Relaxed structures: P-1 CaGe2O5(100) on R-3m YOF(01-12)

2 cells of CaGe2O5(100) on 3 of YOF(01-12), with [011] along [20-2-1]; the film is strained by +2.9% and +0.2% in the plane and −1.0% along its normal. The learned potential PET-MAD placed the film on the substrate, for up to three pairs of terminations. DFT then relaxed up to 6 Å on each side of the interface, with the rest of the substrate held and the rest of the film rigid, and the same atoms of each slab alone.

The strained slab of P-1 CaGe2O5(100) alone (16 Ca, 32 Ge and 80 O atoms), relaxed in r2SCAN+rVV10:
128
Lattice="3.786 6.6469 0 -7.5721 6.6469 0 0 0 33.6" pbc="T T F"
O -1.598 3.373 7.184
O -3.491 10.02 7.184
Ca -5.686 9.414 7.385
Ca -0.007 9.413 7.384
O -4.237 4.635 8.293
O 1.442 4.636 8.293
O 0.34 1.369 8.407
O -1.553 8.016 8.407
Ca -2.008 5.472 8.507
Ca -3.901 12.12 8.507
Ge -1.086 2.406 8.555
Ge -2.979 9.053 8.555
O -4.403 8.02 8.788
O 1.276 8.02 8.788
O -0.822 3.645 9.787
O -5.914 6.124 9.811
O -0.234 6.124 9.812
O -2.715 10.293 9.787
Ge -4.825 4.609 10.013
Ge 0.854 4.609 10.013
Ge -5.752 7.874 10.148
Ge -0.073 7.875 10.147
O -5.736 9.672 10.339
O -0.057 9.673 10.34
O -3.149 5.493 10.504
O 2.529 5.493 10.504
O 0.332 1.158 11.378
O -1.561 7.804 11.378
Ge -2.999 6.823 11.629
Ge 2.681 6.824 11.629
O -4.463 7.794 11.573
O 1.216 7.794 11.573
Ca -2.062 3.642 11.763
Ca -3.955 10.29 11.763
O -5.379 4.743 11.932
O 0.3 4.743 11.932
O -2.633 5.973 13.128
O 3.046 5.973 13.128
Ca -6.001 7.12 13.316
Ca -0.322 7.12 13.316
Ge 0.643 3.925 13.457
O -5.471 9.588 13.509
O 0.209 9.588 13.509
Ge -1.25 10.572 13.457
O -0.818 2.972 13.695
O -2.711 9.619 13.695
O -4.895 5.252 14.61
O 0.784 5.252 14.61
O -4.183 7.678 14.63
O 1.496 7.678 14.63
Ge -2.272 2.827 14.977
Ge -3.218 6.151 14.977
Ge 2.461 6.151 14.977
Ge -4.165 9.474 14.977
O -2.253 4.623 15.324
O -7.22 7.049 15.344
O -1.541 7.049 15.344
O -4.146 11.27 15.324
O -5.619 9.33 16.258
O 0.06 9.33 16.258
O -0.966 2.713 16.444
O -2.859 9.36 16.444
Ge 0.493 1.73 16.496
Ge -1.4 8.377 16.496
Ca -0.435 5.181 16.637
Ca -2.328 11.828 16.637
O -3.802 6.328 16.826
O 1.877 6.328 16.826
O -6.701 7.543 18.012
O -1.022 7.543 18.012
Ca -4.39 8.69 18.201
Ca 1.289 8.69 18.201
Ge -3.425 5.495 18.342
Ge 2.254 5.495 18.342
O -1.967 4.511 18.394
O -3.86 11.158 18.394
O -4.886 4.542 18.58
O 0.793 4.542 18.58
O -0.679 2.601 19.515
O -3.284 6.822 19.494
O 2.395 6.822 19.494
O -2.572 9.248 19.515
Ge 0.286 1.073 19.861
Ge -0.661 4.397 19.861
Ge -1.607 7.72 19.861
Ge -2.554 11.044 19.861
O -6.321 6.193 20.208
O -0.642 6.193 20.208
O -5.609 8.619 20.229
O 0.07 8.619 20.229
O -2.115 4.253 21.142
O -4.008 10.9 21.142
Ge -3.581 3.32 21.338
Ge -5.474 9.967 21.338
O 0.639 4.3 21.351
O -1.254 10.947 21.351
Ca -4.477 6.706 21.579
Ca 1.202 6.706 21.579
O -0.386 1.15 21.657
O -2.279 7.797 21.657
O -5.122 9.19 22.872
O 0.557 9.19 22.872
Ge 0.156 0.602 23.224
Ca -0.983 3.813 23.221
Ge -1.737 7.249 23.224
Ca -2.876 10.46 23.221
O -5.951 6.284 23.385
O -0.272 6.284 23.385
O -2.971 6.112 23.763
O 2.708 6.112 23.763
O 0.109 2.037 24.179
O -1.784 8.684 24.179
O -4.929 4.361 24.622
O 0.75 4.361 24.622
Ge -5.809 9.465 24.601
Ge -0.13 9.465 24.601
O -2.411 3.755 25.11
O -4.304 10.402 25.11
Ge -5.323 6.216 25.247
Ge 0.356 6.216 25.247
O -5.132 8.004 25.323
O 0.546 8.004 25.323
Ge -2.661 5.438 25.472
Ge 3.018 5.438 25.472
O -6.842 6.012 26.1
O -1.163 6.012 26.1
O -3.982 5.991 26.414
O 1.697 5.991 26.414
